Relaxed surfaces of Rb4NaWSnO3F9 (R3m)

Miller indices refer to the conventional cell with roughly a = 6.0 Å, c = 29.9 Å. A slab's termination, or an adsorbate's site, needn't be the most stable one. Unless it was free, the lattice is the bulk crystal's, which may come from another functional.

A (0001) slab (18 F, 2 Na, 6 O, 8 Rb, 2 Sn and 2 W atoms), relaxed in r2SCAN with the first 19 atoms held:
38
Lattice="6.0527 0 0 -3.0264 5.2418 0 0 0 33.8096" pbc="T T F"
Na 0 0 12.33
O 1.663 0.96 13.592
O 4.39 0.96 13.592
O 3.026 3.322 13.592
Rb 0 3.495 13.625
W 3.026 1.747 14.426
F 3.026 0.215 15.809
F 1.7 2.513 15.809
F 4.353 2.513 15.809
Rb 0 0 16.017
Rb 0 3.495 17.793
F 1.578 0.911 18.511
F 4.475 0.911 18.511
F 3.026 3.42 18.511
Sn 3.026 1.747 19.533
F 3.026 0.144 20.723
F 1.638 2.549 20.723
F 4.415 2.549 20.723
Rb 0 0 20.778
Rb 0 0 8.332
F -1.424 2.672 8.534
F 1.424 2.672 8.534
F 0 5.139 8.534
Sn 0 3.495 9.628
F 0 1.847 10.77
F -1.427 4.319 10.77
F 1.427 4.319 10.77
Rb 3.026 1.747 10.98
Na 0 3.495 22.22
O 0 1.571 23.395
O -1.666 4.456 23.395
O 1.666 4.456 23.395
Rb 3.026 1.747 23.644
W 0 0 24.261
F 1.302 0.752 25.612
F 4.751 0.752 25.612
F 3.026 3.738 25.612
Rb 0 3.495 25.891

A (11-20) slab (36 F, 4 Na, 12 O, 16 Rb, 4 Sn and 4 W atoms), relaxed in r2SCAN:
76
Lattice="10.4837 0 0 3.4946 9.8429 0 0 0 27.8758" pbc="T T F"
O 1.015 1.339 8.087
F 11.208 6.323 8.1
F 12.979 8.595 8.156
F 2.499 3.706 8.414
Rb 5.094 8.614 9.239
Rb 8.936 1.269 9.401
O 3.431 1.352 9.384
W 1.821 2.156 9.404
Sn 12.173 7.344 9.422
Na 5.232 0.058 9.566
F 10.675 3.445 9.623
Rb 9.032 5.508 9.574
F 3.398 6.366 9.552
F 10.538 8.534 9.552
Rb 4.936 3.908 9.655
O 1.082 1.253 10.787
F 6.204 6.275 10.811
O 6.263 1.417 10.941
F 11.398 6.302 10.923
F 12.942 8.529 10.87
F 2.562 3.472 10.976
F 7.755 3.59 10.993
F 7.751 8.472 10.95
Sn 6.954 7.272 12.33
F 5.327 8.41 12.347
Na 0.033 0.085 12.429
O 8.607 1.377 12.355
W 7.029 2.2 12.35
F 5.485 3.575 12.403
F 8.645 6.28 12.362
Rb 3.492 1.359 12.459
Rb 10.584 3.695 12.462
Rb 3.407 5.603 12.501
Rb 10.505 8.522 12.486
F 7.791 3.579 13.649
O 6.234 1.322 13.684
F 7.739 8.474 13.723
F 6.127 6.228 13.765
F 11.368 6.228 14.111
O 0.992 1.322 14.192
F 2.549 3.579 14.227
F 12.981 8.474 14.153
Na 5.275 0.085 15.447
Rb 8.734 1.359 15.417
Rb 5.342 3.695 15.414
Rb 8.649 5.603 15.375
Rb 5.263 8.522 15.389
O 3.365 1.377 15.521
W 1.787 2.2 15.526
F 10.727 3.575 15.473
F 3.403 6.28 15.514
Sn 12.196 7.272 15.546
F 10.569 8.41 15.529
O 1.021 1.417 16.935
F 7.804 3.472 16.9
F 2.513 3.59 16.882
F 12.993 8.472 16.925
F 6.156 6.302 16.953
F 7.701 8.529 17.006
O 6.324 1.253 17.089
F 11.446 6.275 17.065
Rb 10.178 3.908 18.221
Na 10.474 0.058 18.31
F 5.433 3.445 18.253
Rb 3.79 5.508 18.301
F 8.639 6.366 18.323
F 5.296 8.534 18.324
Rb 3.694 1.269 18.475
O 8.673 1.352 18.491
W 7.063 2.156 18.472
Sn 6.931 7.344 18.454
Rb 10.336 8.614 18.637
F 7.741 3.706 19.462
F 7.737 8.595 19.72
O 6.257 1.339 19.789
F 5.966 6.323 19.776

A (10-11) slab (36 F, 4 Na, 12 O, 16 Rb, 4 Sn and 4 W atoms), relaxed in r2SCAN with the first 26 atoms held:
76
Lattice="10.4449 0 0 3.5075 11.5862 0 0 0 26.2223" pbc="T T F"
F 10.605 3.114 11.503
F 12.358 8.907 11.503
Rb 9.804 0.194 11.635
Rb 11.558 5.987 11.635
O 2.39 0.701 11.945
O 3.353 3.884 11.945
O 4.143 6.495 11.945
O 5.107 9.677 11.945
F 5.963 4.519 12.291
F 7.716 10.312 12.291
Rb 5.317 1.552 12.467
Rb 7.071 7.345 12.467
Na 1.843 2.604 13.111
Na 3.597 8.397 13.111
F 7.973 0.748 13.825
F 9.727 6.541 13.825
Rb 8.16 3.854 13.877
Rb 9.914 9.647 13.877
F 10.605 1.402 14.296
F 11.554 4.538 14.296
F 12.358 7.196 14.296
F 13.307 10.331 14.296
Rb 4.233 5.043 14.605
Rb 5.987 10.836 14.605
O 3.353 2.147 14.781
O 5.107 7.94 14.781
Na 3.52 11.582 8.262
F 7.992 3.819 8.621
F 9.788 9.767 8.623
Rb 6.417 1.221 8.975
Rb 8.28 6.972 8.976
F 9.887 1.862 9.122
F 12.451 10.35 9.121
F 10.646 4.54 9.164
F 11.604 7.697 9.162
Rb 2.453 2.558 9.591
O 3.43 5.286 9.601
Rb 4.154 8.093 9.58
O 5.126 11.095 9.595
F 4.201 0.157 10.06
F 5.192 3.301 10.084
Sn 9.249 3.525 10.08
F 6.002 5.951 10.078
F 6.927 9.131 10.055
Sn 11.004 9.314 10.078
W 4.424 4.986 11.027
W 6.167 10.78 11.027
F 8.017 2.349 11.063
F 8.792 5.141 11.105
F 9.72 8.227 11.1
F 10.621 10.975 11.062
F 5.134 0.156 15.097
F 5.953 2.736 15.106
F 6.939 6.009 15.106
F 7.688 8.614 15.098
Sn 9.21 0.375 15.308
Sn 10.944 6.171 15.304
W 4.423 1.823 16.19
F 9.69 4.972 16.223
W 6.176 7.618 16.191
F 10.581 7.873 16.219
F 8.873 2.043 16.27
F 11.519 10.746 16.267
Rb 1.234 2.965 16.739
F 1.866 5.759 16.653
Rb 2.902 8.428 16.735
F 3.675 11.536 16.685
O 3.363 0.715 17.128
O 4.205 3.316 17.083
O 5.164 6.496 17.084
O 5.905 9.128 17.128
F 6.027 1.284 17.265
Rb 6.956 4.226 17.349
F 7.804 7.177 17.268
Rb 8.881 9.957 17.265
Na 5.37 11.024 17.962

A (01-12) slab (27 F, 3 Na, 9 O, 12 Rb, 3 Sn and 3 W atoms), relaxed in r2SCAN with the first 24 atoms held:
57
Lattice="6.0527 0 0 0 10.4449 0 0 0 31.4658" pbc="T T F"
Rb 3.026 7.663 12.89
O 0 7.573 13.041
F 3.026 4.539 13.482
Rb 0 4.543 13.636
Rb 3.026 1.145 14.284
F 1.327 9.392 14.545
F 4.726 9.392 14.545
F 0 1.797 14.595
W 0 7.832 14.804
O 1.364 6.783 15.267
O 4.689 6.783 15.267
Na 3.026 5.273 15.75
F 1.389 3.589 16.155
F 4.664 3.589 16.155
Sn 0 2.201 16.513
F 0 8.624 16.711
F 1.448 0.958 16.959
F 4.604 0.958 16.959
Rb 3.026 8.747 16.983
Rb 0 5.909 17.829
O 3.026 5.819 17.981
F 0 2.785 18.422
Rb 3.026 2.789 18.576
Rb 0 9.836 19.224
Rb 0 9.422 8.05
O 3.026 9.366 8.057
Rb 0 2.79 9.629
F 1.656 0.637 9.655
F 4.396 0.637 9.655
F 3.026 3.567 9.66
W 3.026 9.516 9.81
O 1.639 8.485 10.264
O 4.413 8.485 10.264
Na 0 7.019 10.858
F 1.575 5.328 11.282
F 4.478 5.328 11.282
Sn 3.026 3.997 11.552
F 3.026 10.272 11.783
F 1.601 2.718 12.038
F 4.452 2.718 12.038
Rb 0 10.42 11.999
F 1.687 7.638 19.451
F 4.365 7.638 19.451
F 3.026 0.134 19.688
W 3.026 6.059 19.755
O 1.642 5.031 20.213
O 4.411 5.031 20.213
Na 0 3.493 20.516
F 1.591 1.884 21.279
F 4.461 1.884 21.279
Sn 3.026 0.516 21.602
F 3.026 6.946 21.57
Rb 0 7.155 21.611
F 1.536 9.733 21.999
F 4.517 9.733 21.999
Rb 0 1.025 23.48
F 3.026 1.055 23.514
